Relaxed structures from a DFT study of Cu on Zn's site at the inversion domain boundary of the type IDB* on (10-10) in ZnO (P63mc)

They can include metastable forms and reference structures, such as a clean host or a free molecule. Learned potentials proposed many of the starting structures, and made any amorphous part.

A guest at one site (CuO144Zn143, charge -1), relaxed in r2SCAN:
288
Lattice="9.7068 0 0 0 10.4233 0 0 0 33.7427" pbc="T T T"
O 3.24 3.224 0.873
O 6.471 3.215 0.871
O 9.703 3.224 0.873
Zn 0 5.199 0.88
Zn 3.236 5.199 0.88
Zn 6.471 5.193 0.882
O 3.238 8.429 0.867
O 6.471 8.425 0.869
O 9.705 8.429 0.867
Zn 0.006 10.41 0.889
Zn 3.23 10.41 0.889
Zn 6.471 10.404 0.877
O 1.618 0.645 1.751
O 4.858 0.612 1.8
O 8.085 0.612 1.8
Zn 1.618 2.598 1.825
Zn 4.852 2.588 1.813
Zn 8.091 2.588 1.813
O 1.618 5.826 1.796
O 4.856 5.827 1.806
O 8.087 5.827 1.806
Zn 1.618 7.816 1.818
Zn 4.851 7.805 1.811
Zn 8.092 7.805 1.811
Cu 1.617 10.42 3.638
O 4.856 3.225 3.673
O 8.087 3.225 3.673
O 1.618 3.257 3.678
Zn 1.618 5.235 3.682
Zn 4.853 5.199 3.681
Zn 8.089 5.199 3.681
O 1.618 8.357 3.679
O 4.859 8.427 3.675
O 8.084 8.427 3.675
Zn 4.839 10.41 3.678
Zn 8.103 10.41 3.678
O 3.283 0.636 4.633
O 6.471 0.605 4.603
O 9.66 0.636 4.633
Zn 0.011 2.58 4.594
Zn 3.225 2.58 4.594
Zn 6.471 2.575 4.595
O 3.247 5.824 4.618
O 6.471 5.824 4.614
O 9.696 5.824 4.618
Zn 0.004 7.812 4.6
Zn 3.232 7.812 4.6
Zn 6.471 7.8 4.603
O 0.001 3.223 6.479
O 3.234 3.223 6.479
O 6.471 3.213 6.473
Zn -0.001 5.2 6.485
Zn 3.237 5.2 6.485
Zn 6.471 5.193 6.484
O 3.24 8.431 6.483
O 6.471 8.431 6.478
O 9.703 8.431 6.483
Zn 0.004 10.415 6.466
Zn 3.232 10.415 6.466
Zn 6.471 10.415 6.475
O 1.618 0.583 7.406
O 4.856 0.579 7.409
O 8.087 0.579 7.409
Zn 1.618 2.61 7.377
Zn 4.85 2.603 7.373
Zn 8.093 2.603 7.373
O 1.618 5.804 7.402
O 4.857 5.801 7.404
O 8.086 5.801 7.404
Zn 1.618 7.834 7.379
Zn 4.855 7.831 7.384
Zn 8.088 7.831 7.384
Zn 1.618 0.623 9.363
Zn 4.855 0.623 9.365
Zn 8.088 0.623 9.365
O 1.618 2.654 9.356
O 4.854 2.655 9.354
O 8.089 2.655 9.354
Zn 1.618 5.839 9.362
Zn 4.854 5.835 9.364
Zn 8.089 5.835 9.364
O 1.618 7.868 9.358
O 4.855 7.865 9.361
O 8.088 7.865 9.361
O 0 0.029 10.287
O 3.236 0.029 10.287
O 6.471 0.028 10.29
Zn 0 3.258 10.257
Zn 3.236 3.258 10.257
Zn 6.471 3.257 10.256
O 0.001 5.24 10.283
O 3.235 5.24 10.283
O 6.471 5.239 10.285
Zn 0 8.472 10.261
Zn 3.236 8.472 10.26
Zn 6.471 8.471 10.263
Zn 0 0.67 12.148
Zn 3.236 0.669 12.148
O 0 2.644 12.145
O 3.236 2.644 12.145
O 6.471 2.644 12.145
Zn 0 5.88 12.146
Zn 3.236 5.88 12.146
Zn 6.471 5.879 12.148
O 0 7.855 12.146
O 3.236 7.855 12.146
O 6.471 7.854 12.149
Zn 6.471 0.67 12.151
O 1.618 0.038 13.081
O 4.853 0.038 13.082
O 8.09 0.038 13.082
Zn 1.618 3.271 13.069
Zn 4.854 3.271 13.07
Zn 8.089 3.271 13.07
O 1.618 5.25 13.08
O 4.853 5.25 13.08
O 8.09 5.25 13.08
Zn 1.618 8.483 13.071
Zn 4.853 8.483 13.072
Zn 8.09 8.483 13.072
Zn 1.618 0.668 14.945
Zn 4.853 0.668 14.946
Zn 8.089 0.668 14.946
O 1.618 2.646 14.944
O 4.854 2.646 14.945
O 8.089 2.646 14.945
Zn 1.618 5.879 14.944
Zn 4.853 5.879 14.944
Zn 8.089 5.879 14.944
O 1.618 7.857 14.945
O 4.853 7.857 14.946
O 8.089 7.857 14.946
O 0 0.04 15.881
O 3.236 0.04 15.881
O 6.471 0.04 15.881
Zn 0 3.273 15.875
Zn 3.236 3.273 15.875
Zn 6.471 3.273 15.875
O 0 5.251 15.88
O 3.236 5.251 15.88
O 6.471 5.252 15.88
Zn 0 8.485 15.876
Zn 3.236 8.485 15.876
Zn 6.471 8.485 15.876
Zn 0 0.667 17.747
Zn 3.236 0.667 17.747
Zn 6.471 0.667 17.747
O 0 2.645 17.746
O 3.236 2.645 17.746
O 6.471 2.645 17.746
Zn 0 5.878 17.747
Zn 3.236 5.878 17.747
Zn 6.471 5.878 17.747
O 0 7.857 17.746
O 3.236 7.857 17.746
O 6.471 7.857 17.746
O 1.618 0.039 18.682
O 4.854 0.039 18.682
O 8.089 0.039 18.682
Zn 1.618 3.272 18.677
Zn 4.854 3.272 18.677
Zn 8.089 3.272 18.677
O 1.618 5.25 18.681
O 4.854 5.25 18.681
O 8.089 5.25 18.681
Zn 1.618 8.484 18.678
Zn 4.854 8.484 18.678
Zn 8.089 8.484 18.678
O 1.618 2.642 20.547
O 4.854 2.642 20.547
O 8.089 2.642 20.547
O 1.618 7.854 20.546
O 4.854 7.854 20.546
O 8.089 7.854 20.546
Zn 1.618 0.663 20.551
Zn 4.854 0.663 20.551
Zn 8.089 0.663 20.551
Zn 1.618 5.875 20.551
Zn 4.854 5.875 20.551
Zn 8.089 5.875 20.551
O 0 0.036 21.482
O 3.236 0.036 21.482
O 6.471 0.036 21.482
Zn 0 3.272 21.474
Zn 3.236 3.272 21.474
Zn 6.471 3.272 21.474
O 0 5.248 21.482
O 3.236 5.248 21.482
O 6.471 5.247 21.482
Zn 0 8.484 21.474
Zn 3.236 8.484 21.474
Zn 6.471 8.484 21.474
O 0 2.632 23.343
O 3.236 2.632 23.343
O 6.471 2.632 23.343
O 0 7.843 23.342
O 3.236 7.843 23.342
O 6.471 7.843 23.342
Zn 0 0.651 23.362
Zn 3.236 0.651 23.362
Zn 6.471 0.651 23.362
Zn 0 5.862 23.363
Zn 3.236 5.862 23.363
Zn 6.471 5.862 23.363
O 1.618 0.047 24.271
O 4.853 0.047 24.271
O 8.089 0.047 24.271
Zn 1.618 3.229 24.258
Zn 4.854 3.229 24.258
Zn 8.089 3.229 24.258
O 1.618 5.259 24.272
O 4.854 5.258 24.272
O 8.089 5.258 24.272
Zn 1.618 8.441 24.257
Zn 4.854 8.441 24.257
Zn 8.089 8.441 24.257
Zn 1.618 0.002 26.243
Zn 4.853 0.003 26.242
Zn 8.09 0.003 26.242
O 1.618 3.185 26.224
O 4.853 3.185 26.224
O 8.09 3.185 26.224
Zn 1.618 5.214 26.244
Zn 4.853 5.214 26.243
Zn 8.09 5.214 26.243
O 1.618 8.397 26.223
O 4.853 8.396 26.222
O 8.09 8.396 26.222
O 6.471 0.602 27.149
Zn 0 2.582 27.141
Zn 3.236 2.582 27.141
Zn 6.471 2.582 27.14
Zn 0 7.794 27.139
Zn 3.236 7.794 27.139
Zn 6.471 7.794 27.137
O 0 0.602 27.151
O 3.236 0.602 27.151
O 0 5.813 27.152
O 3.236 5.813 27.152
O 6.471 5.813 27.151
O 0.001 3.203 29.014
O 3.235 3.203 29.014
O 6.471 3.202 29.013
Zn 0.001 5.177 29.028
Zn 3.235 5.177 29.028
Zn 6.471 5.177 29.027
O 0 8.414 29.011
O 3.236 8.414 29.011
O 6.471 8.414 29.01
Zn 0.001 10.39 29.028
Zn 3.235 10.39 29.028
Zn 6.471 10.389 29.024
O 1.618 0.599 29.947
O 4.855 0.599 29.943
O 8.088 0.599 29.943
O 1.618 5.811 29.948
O 4.854 5.81 29.946
O 8.089 5.81 29.946
Zn 4.854 7.789 29.948
Zn 8.089 7.789 29.948
Zn 1.618 2.578 29.955
Zn 4.853 2.577 29.952
Zn 8.09 2.577 29.952
Zn 1.618 7.79 29.95
O 1.618 3.209 31.816
O 4.853 3.208 31.814
O 8.09 3.208 31.814
Zn 1.618 5.186 31.826
Zn 4.853 5.185 31.823
Zn 8.09 5.185 31.823
O 1.618 8.422 31.81
O 4.855 8.419 31.809
O 8.087 8.419 31.809
Zn 1.618 10.402 31.829
Zn 4.854 10.397 31.82
Zn 8.089 10.397 31.82
O 3.242 0.604 32.741
O 6.471 0.605 32.742
O 9.701 0.604 32.741
O 3.237 5.82 32.744
O 6.471 5.815 32.747
O 9.706 5.82 32.744
Zn 0.001 2.58 32.762
Zn 3.235 2.58 32.762
Zn 6.471 2.583 32.755
Zn 0 7.799 32.753
Zn 3.236 7.799 32.753
Zn 6.471 7.794 32.753

A guest at one site (CuO144Zn143, charge -1), relaxed in r2SCAN:
288
Lattice="9.7068 0 0 0 10.4233 0 0 0 33.7427" pbc="T T T"
O 3.279 3.253 0.847
O 9.663 3.253 0.847
Zn 0.004 0.008 0.879
Zn 3.231 0.008 0.88
O 6.471 3.219 0.882
Zn 0.011 5.198 0.883
Zn 3.224 5.199 0.882
Zn 6.471 5.192 0.883
O 3.246 8.44 0.867
O 6.471 8.441 0.872
O 9.696 8.44 0.867
Zn 6.471 10.421 0.876
O 1.617 0.542 1.813
O 4.858 0.618 1.811
O 8.084 0.617 1.811
Zn 4.834 2.6 1.805
Zn 8.108 2.6 1.805
O 4.856 5.837 1.811
O 8.086 5.837 1.811
O 1.618 5.868 1.808
Zn 1.617 7.845 1.805
Zn 4.853 7.81 1.804
Zn 8.089 7.81 1.804
Cu 1.619 2.589 1.858
O 1.618 3.249 3.74
O 4.858 3.22 3.684
O 8.085 3.22 3.684
Zn 1.618 5.202 3.659
Zn 4.852 5.197 3.671
Zn 8.091 5.197 3.671
O 1.618 8.432 3.691
O 4.855 8.435 3.679
O 8.087 8.435 3.679
Zn 1.618 10.421 3.674
Zn 4.851 10.415 3.674
Zn 8.091 10.415 3.674
O 3.239 0.61 4.62
O 6.471 0.608 4.615
O 9.703 0.61 4.62
Zn 0.004 2.587 4.59
Zn 3.231 2.587 4.59
Zn 6.471 2.583 4.599
O 3.239 5.828 4.611
O 6.471 5.821 4.612
O 9.703 5.828 4.611
Zn 3.236 7.799 4.598
Zn 6.471 7.795 4.596
Zn 9.706 7.799 4.597
O 3.242 3.212 6.485
O 6.471 3.213 6.481
O 9.7 3.212 6.485
Zn 0.001 5.19 6.474
Zn 3.235 5.19 6.474
Zn 6.471 5.193 6.48
O 3.237 8.428 6.479
O 6.471 8.424 6.476
O 9.705 8.428 6.479
Zn -0.001 10.409 6.485
Zn 3.236 10.409 6.485
Zn 6.471 10.405 6.483
O 1.618 0.584 7.404
O 4.855 0.58 7.407
O 8.086 0.58 7.407
Zn 1.618 2.614 7.376
Zn 4.855 2.61 7.385
Zn 8.088 2.61 7.385
O 1.618 5.794 7.397
O 4.852 5.794 7.4
O 8.09 5.794 7.4
Zn 1.618 7.821 7.377
Zn 4.853 7.821 7.38
Zn 8.089 7.821 7.38
Zn 1.618 0.624 9.365
Zn 4.854 0.62 9.368
Zn 8.088 0.62 9.368
O 4.854 2.649 9.361
O 8.088 2.649 9.361
O 1.618 2.652 9.355
Zn 1.618 5.83 9.359
Zn 4.853 5.831 9.361
Zn 8.089 5.831 9.361
O 1.618 7.861 9.354
O 4.853 7.861 9.355
O 8.089 7.861 9.355
O 0.001 0.023 10.284
O 3.234 0.023 10.284
O 6.471 0.022 10.286
Zn 0 3.255 10.26
Zn 3.235 3.255 10.26
Zn 6.471 3.255 10.264
O 0 5.236 10.281
O 3.235 5.236 10.281
O 6.471 5.236 10.282
Zn 0.001 8.465 10.259
Zn 3.235 8.465 10.259
Zn 6.471 8.464 10.261
Zn 0 0.664 12.149
Zn 3.235 0.664 12.149
O 0 2.639 12.145
O 3.235 2.639 12.145
O 6.471 2.639 12.148
Zn 0 5.876 12.146
Zn 3.235 5.876 12.146
Zn 6.471 5.875 12.147
O 0 7.851 12.144
O 3.235 7.851 12.144
O 6.471 7.85 12.145
Zn 6.471 0.664 12.15
O 1.618 0.033 13.08
O 4.853 0.033 13.08
O 8.089 0.033 13.08
Zn 1.618 3.266 13.071
Zn 4.852 3.266 13.072
Zn 8.09 3.266 13.072
O 1.618 5.245 13.078
O 4.853 5.245 13.078
O 8.089 5.245 13.078
Zn 1.618 8.478 13.071
Zn 4.853 8.478 13.071
Zn 8.089 8.478 13.071
Zn 1.618 0.663 14.945
Zn 4.853 0.663 14.945
Zn 8.089 0.663 14.945
O 1.618 2.641 14.945
O 4.853 2.641 14.945
O 8.089 2.641 14.945
Zn 1.618 5.875 14.944
Zn 4.853 5.875 14.944
Zn 8.089 5.875 14.944
O 1.618 7.853 14.944
O 4.853 7.853 14.944
O 8.089 7.853 14.944
O 0 0.035 15.88
O 3.235 0.035 15.88
O 6.471 0.035 15.88
Zn 0 3.269 15.876
Zn 3.235 3.269 15.876
Zn 6.471 3.269 15.876
O 0 5.247 15.879
O 3.235 5.247 15.879
O 6.471 5.247 15.879
Zn 0 8.48 15.875
Zn 3.235 8.48 15.875
Zn 6.471 8.48 15.875
Zn 0 0.663 17.747
Zn 3.235 0.663 17.747
Zn 6.471 0.663 17.747
O 0 2.641 17.745
O 3.235 2.641 17.745
O 6.471 2.641 17.745
Zn 0 5.874 17.747
Zn 3.235 5.874 17.747
Zn 6.471 5.874 17.747
O 0 7.853 17.745
O 3.235 7.853 17.745
O 6.471 7.853 17.745
O 1.618 0.035 18.681
O 4.853 0.035 18.681
O 8.089 0.035 18.681
Zn 1.618 3.269 18.678
Zn 4.853 3.269 18.677
Zn 8.089 3.269 18.677
O 1.618 5.247 18.681
O 4.853 5.247 18.68
O 8.089 5.247 18.68
Zn 1.618 8.48 18.678
Zn 4.853 8.48 18.678
Zn 8.089 8.48 18.678
O 1.618 2.639 20.545
O 4.853 2.639 20.545
O 8.089 2.639 20.545
O 1.618 7.851 20.546
O 4.853 7.851 20.546
O 8.089 7.851 20.546
Zn 1.618 0.66 20.551
Zn 4.853 0.66 20.551
Zn 8.089 0.66 20.551
Zn 1.618 5.872 20.551
Zn 4.853 5.872 20.551
Zn 8.089 5.872 20.551
O 0 0.033 21.481
O 3.235 0.033 21.481
O 6.471 0.033 21.481
Zn 0 3.27 21.473
Zn 3.235 3.27 21.473
Zn 6.471 3.27 21.473
O 0 5.245 21.481
O 3.235 5.245 21.481
O 6.471 5.245 21.481
Zn 0 8.482 21.474
Zn 3.235 8.482 21.474
Zn 6.471 8.482 21.474
O 0 2.63 23.341
O 3.235 2.63 23.341
O 6.471 2.63 23.341
O 0 7.842 23.342
O 3.235 7.842 23.342
O 6.471 7.842 23.342
Zn 0 0.649 23.362
Zn 3.235 0.649 23.362
Zn 6.471 0.649 23.362
Zn 0 5.861 23.363
Zn 3.235 5.861 23.363
Zn 6.471 5.861 23.363
O 1.618 0.045 24.27
O 4.853 0.045 24.269
O 8.089 0.045 24.27
Zn 1.618 3.228 24.257
Zn 4.853 3.228 24.256
Zn 8.089 3.228 24.256
O 1.618 5.257 24.271
O 4.853 5.257 24.271
O 8.089 5.257 24.271
Zn 1.618 8.438 24.259
Zn 4.853 8.438 24.258
Zn 8.089 8.438 24.258
Zn 1.618 0.002 26.243
Zn 4.853 0.002 26.242
Zn 8.089 0.002 26.242
O 1.618 3.185 26.221
O 4.853 3.184 26.22
O 8.089 3.184 26.22
Zn 1.618 5.213 26.245
Zn 4.853 5.213 26.244
Zn 8.089 5.213 26.244
O 1.618 8.396 26.223
O 4.853 8.396 26.222
O 8.089 8.396 26.222
O 0 0.603 27.148
O 3.235 0.603 27.148
O 6.471 0.602 27.147
Zn 0 2.584 27.139
Zn 3.236 2.584 27.139
Zn 6.471 2.583 27.137
Zn 0 7.795 27.141
Zn 3.236 7.795 27.141
Zn 6.471 7.794 27.14
O -0.001 5.814 27.15
O 3.236 5.814 27.15
O 6.471 5.814 27.151
O -0.001 3.208 29.007
O 3.236 3.208 29.007
O 6.471 3.208 29.004
Zn 3.236 5.182 29.031
Zn 6.471 5.182 29.032
Zn 9.706 5.182 29.031
O -0.001 8.419 29.011
O 3.236 8.419 29.011
O 6.471 8.418 29.01
Zn 0 10.394 29.028
Zn 3.235 10.394 29.028
Zn 6.471 10.393 29.025
O 1.618 0.606 29.943
O 4.854 0.605 29.941
O 8.088 0.605 29.941
Zn 1.618 2.586 29.95
Zn 4.854 2.585 29.949
Zn 8.088 2.585 29.949
O 1.618 5.818 29.945
O 4.854 5.818 29.949
O 8.088 5.818 29.949
Zn 1.618 7.797 29.953
Zn 4.854 7.796 29.952
Zn 8.088 7.796 29.952
O 1.618 3.219 31.804
O 4.856 3.216 31.804
O 8.086 3.216 31.804
Zn 1.618 5.195 31.827
Zn 4.85 5.191 31.83
Zn 8.092 5.19 31.83
O 1.618 8.437 31.81
O 4.856 8.434 31.81
O 8.086 8.434 31.81
Zn 1.618 10.416 31.826
Zn 4.854 10.413 31.822
Zn 8.088 10.413 31.822
O 3.238 0.619 32.742
O 6.471 0.619 32.745
O 9.703 0.618 32.741
O 0.002 5.837 32.743
O 3.234 5.837 32.743
Zn 0.005 2.602 32.768
Zn 3.23 2.602 32.768
Zn 6.471 2.603 32.761
O 6.471 5.826 32.751
Zn -0.001 7.81 32.752
Zn 3.236 7.811 32.752
Zn 6.471 7.804 32.754

A guest at one site (CuO144Zn143, charge -1), relaxed in r2SCAN:
288
Lattice="9.7068 0 0 0 10.4233 0 0 0 33.7427" pbc="T T T"
Cu 0 10.412 0.827
O 3.238 3.231 0.872
O 6.469 3.231 0.872
O 0 3.262 0.875
Zn 0 5.24 0.878
Zn 3.236 5.204 0.878
Zn 6.472 5.204 0.878
O 0 8.36 0.873
O 3.241 8.434 0.872
O 6.467 8.434 0.872
Zn 3.218 10.417 0.877
Zn 6.489 10.417 0.877
O 1.663 0.645 1.835
O 4.854 0.612 1.801
O 8.044 0.645 1.835
Zn 1.607 2.59 1.799
Zn 4.854 2.584 1.799
Zn 8.101 2.59 1.799
O 1.629 5.832 1.816
O 4.854 5.833 1.812
O 8.079 5.832 1.816
Zn 1.614 7.823 1.803
Zn 4.854 7.812 1.806
Zn 8.093 7.823 1.803
O 1.617 3.228 3.682
O 4.854 3.217 3.675
O 8.091 3.228 3.682
Zn 1.618 5.202 3.675
Zn 4.854 5.195 3.673
Zn 8.089 5.202 3.675
O 1.621 8.433 3.684
O 4.854 8.433 3.68
O 8.086 8.433 3.684
Zn 1.614 10.417 3.659
Zn 4.854 10.417 3.666
Zn 8.094 10.417 3.659
O 0 0.609 4.62
O 3.239 0.606 4.621
O 6.468 0.606 4.621
Zn 0 2.582 4.593
Zn 3.232 2.578 4.589
Zn 6.475 2.578 4.589
O 0 5.827 4.615
O 3.239 5.823 4.615
O 6.468 5.823 4.615
Zn 0 7.802 4.593
Zn 3.237 7.799 4.598
Zn 6.471 7.799 4.598
O 0 3.213 6.477
O 3.236 3.212 6.473
O 6.471 3.212 6.473
Zn 0 5.193 6.48
Zn 3.236 5.192 6.481
Zn 6.471 5.192 6.481
O 0 8.425 6.478
O 3.237 8.424 6.48
O 6.471 8.424 6.48
Zn 0 10.406 6.482
Zn 3.237 10.405 6.483
Zn 6.471 10.405 6.483
O 1.618 0.581 7.405
O 4.854 0.58 7.408
O 8.089 0.581 7.405
Zn 1.619 2.609 7.377
Zn 4.854 2.607 7.377
Zn 8.088 2.609 7.377
O 1.618 5.793 7.402
O 4.854 5.792 7.404
O 8.089 5.793 7.402
Zn 1.618 7.822 7.38
Zn 4.854 7.821 7.383
Zn 8.09 7.822 7.38
Zn 1.618 0.623 9.365
Zn 4.854 0.623 9.368
Zn 8.089 0.623 9.365
O 1.618 2.653 9.354
O 4.854 2.653 9.354
O 8.089 2.653 9.354
Zn 1.618 5.833 9.364
Zn 4.854 5.832 9.365
Zn 8.089 5.833 9.364
O 1.618 7.863 9.356
O 4.854 7.862 9.358
O 8.089 7.863 9.356
O 0 0.025 10.284
O 3.235 0.025 10.285
O 6.472 0.025 10.285
Zn 0 3.256 10.259
Zn 3.236 3.255 10.26
Zn 6.471 3.255 10.26
O 0 5.237 10.283
O 3.235 5.237 10.283
O 6.472 5.237 10.283
Zn 0 8.467 10.26
Zn 3.236 8.467 10.261
Zn 6.472 8.467 10.261
Zn 0 0.665 12.149
O 0 2.64 12.143
O 3.236 2.64 12.144
O 6.472 2.64 12.144
Zn 0 5.877 12.148
Zn 3.236 5.877 12.149
Zn 6.472 5.877 12.149
O 0 7.852 12.144
O 3.236 7.852 12.145
O 6.472 7.852 12.145
Zn 3.236 0.665 12.15
Zn 6.472 0.665 12.15
O 1.618 0.034 13.08
O 4.854 0.034 13.08
O 8.09 0.034 13.08
Zn 1.618 3.267 13.071
Zn 4.854 3.267 13.071
Zn 8.089 3.267 13.071
O 1.618 5.246 13.079
O 4.854 5.246 13.079
O 8.09 5.246 13.079
Zn 1.618 8.479 13.072
Zn 4.854 8.479 13.072
Zn 8.09 8.479 13.072
Zn 1.618 0.664 14.946
Zn 4.854 0.664 14.946
Zn 8.089 0.664 14.946
O 1.618 2.642 14.944
O 4.854 2.642 14.944
O 8.089 2.642 14.944
Zn 1.618 5.875 14.945
Zn 4.854 5.875 14.945
Zn 8.089 5.875 14.945
O 1.618 7.853 14.944
O 4.854 7.853 14.944
O 8.089 7.853 14.944
O 0 0.036 15.88
O 3.236 0.036 15.88
O 6.472 0.036 15.88
Zn 0 3.269 15.876
Zn 3.236 3.269 15.876
Zn 6.472 3.269 15.876
O 0 5.247 15.879
O 3.236 5.247 15.879
O 6.472 5.247 15.879
Zn 0 8.48 15.876
Zn 3.236 8.48 15.876
Zn 6.472 8.48 15.876
Zn 0 0.663 17.748
Zn 3.236 0.663 17.748
Zn 6.472 0.663 17.748
O 0 2.641 17.745
O 3.236 2.641 17.745
O 6.472 2.641 17.745
Zn 0 5.874 17.748
Zn 3.236 5.874 17.748
Zn 6.472 5.874 17.748
O 0 7.853 17.745
O 3.236 7.853 17.745
O 6.472 7.853 17.745
O 1.618 0.035 18.68
O 4.854 0.035 18.68
O 8.089 0.035 18.68
Zn 1.618 3.269 18.678
Zn 4.854 3.268 18.679
Zn 8.089 3.269 18.678
O 1.618 5.247 18.681
O 4.854 5.247 18.681
O 8.089 5.247 18.681
Zn 1.618 8.48 18.678
Zn 4.854 8.48 18.678
Zn 8.089 8.48 18.678
O 1.618 2.639 20.546
O 4.854 2.639 20.546
O 8.089 2.639 20.546
O 1.618 7.85 20.545
O 4.854 7.85 20.545
O 8.09 7.85 20.545
Zn 1.618 0.66 20.551
Zn 4.854 0.66 20.552
Zn 8.09 0.66 20.551
Zn 1.618 5.871 20.552
Zn 4.854 5.871 20.552
Zn 8.089 5.871 20.552
O 0 0.033 21.481
O 3.236 0.033 21.48
O 6.472 0.033 21.48
Zn 0 3.269 21.475
Zn 3.236 3.269 21.475
Zn 6.472 3.269 21.475
O 0 5.244 21.481
O 3.236 5.244 21.481
O 6.472 5.244 21.481
Zn 0 8.481 21.474
Zn 3.236 8.481 21.474
Zn 6.472 8.481 21.474
O 0 2.629 23.343
O 3.236 2.629 23.343
O 6.472 2.629 23.343
O 0 7.84 23.341
O 3.235 7.84 23.341
O 6.472 7.84 23.341
Zn 0 0.648 23.362
Zn 3.235 0.648 23.362
Zn 6.472 0.648 23.362
Zn 0 5.859 23.363
Zn 3.236 5.859 23.363
Zn 6.472 5.859 23.363
O 1.618 0.044 24.27
O 4.854 0.043 24.266
O 8.09 0.044 24.27
Zn 1.618 3.226 24.261
Zn 4.854 3.225 24.26
Zn 8.09 3.226 24.261
O 1.618 5.256 24.271
O 4.854 5.255 24.27
O 8.089 5.256 24.271
Zn 1.618 8.438 24.258
Zn 4.854 8.437 24.256
Zn 8.089 8.438 24.258
Zn 1.617 0.002 26.244
Zn 4.854 0.002 26.239
Zn 8.09 0.002 26.244
O 1.617 3.185 26.224
O 4.854 3.184 26.224
O 8.09 3.185 26.224
Zn 1.617 5.213 26.245
Zn 4.854 5.212 26.243
Zn 8.09 5.213 26.245
O 1.618 8.396 26.221
O 4.854 8.395 26.219
O 8.089 8.396 26.221
O 0 0.603 27.149
O 3.237 0.603 27.144
O 6.47 0.603 27.144
Zn 0 2.583 27.145
Zn 3.235 2.583 27.143
Zn 6.472 2.583 27.143
O 3.236 5.814 27.149
O 6.471 5.814 27.149
Zn 0 7.796 27.14
Zn 3.236 7.795 27.138
Zn 6.471 7.795 27.138
O 0 5.815 27.15
O 0 3.208 29.015
O 3.235 3.207 29.012
O 6.472 3.207 29.012
Zn 0 5.182 29.03
Zn 3.236 5.181 29.028
Zn 6.472 5.181 29.028
O 0 8.421 29.008
O 3.238 8.418 29.007
O 6.469 8.418 29.007
Zn 0 10.398 29.033
Zn 3.237 10.393 29.024
Zn 6.47 10.393 29.024
O 1.624 0.604 29.938
O 4.854 0.605 29.941
O 8.083 0.604 29.938
O 1.619 5.82 29.942
O 4.854 5.816 29.945
O 8.088 5.82 29.942
Zn 1.618 7.799 29.948
Zn 4.854 7.795 29.95
Zn 8.089 7.799 29.948
Zn 1.617 2.581 29.959
Zn 4.854 2.584 29.952
Zn 8.09 2.581 29.959
O 1.622 3.225 31.814
O 4.854 3.218 31.812
O 8.085 3.225 31.814
Zn 1.619 5.199 31.822
Zn 4.854 5.195 31.824
Zn 8.089 5.199 31.822
O 1.621 8.43 31.805
O 4.854 8.428 31.81
O 8.086 8.43 31.805
Zn 1.613 10.41 31.83
Zn 4.854 10.406 31.82
Zn 8.094 10.41 31.83
O 0 0.646 32.688
O 3.24 0.615 32.741
O 6.467 0.615 32.741
O 0 5.828 32.735
O 3.238 5.83 32.747
O 6.47 5.83 32.747
Zn 0 2.598 32.768
Zn 3.234 2.592 32.755
Zn 6.473 2.592 32.755
Zn 0 7.817 32.755
Zn 3.233 7.81 32.753
Zn 6.474 7.81 32.753
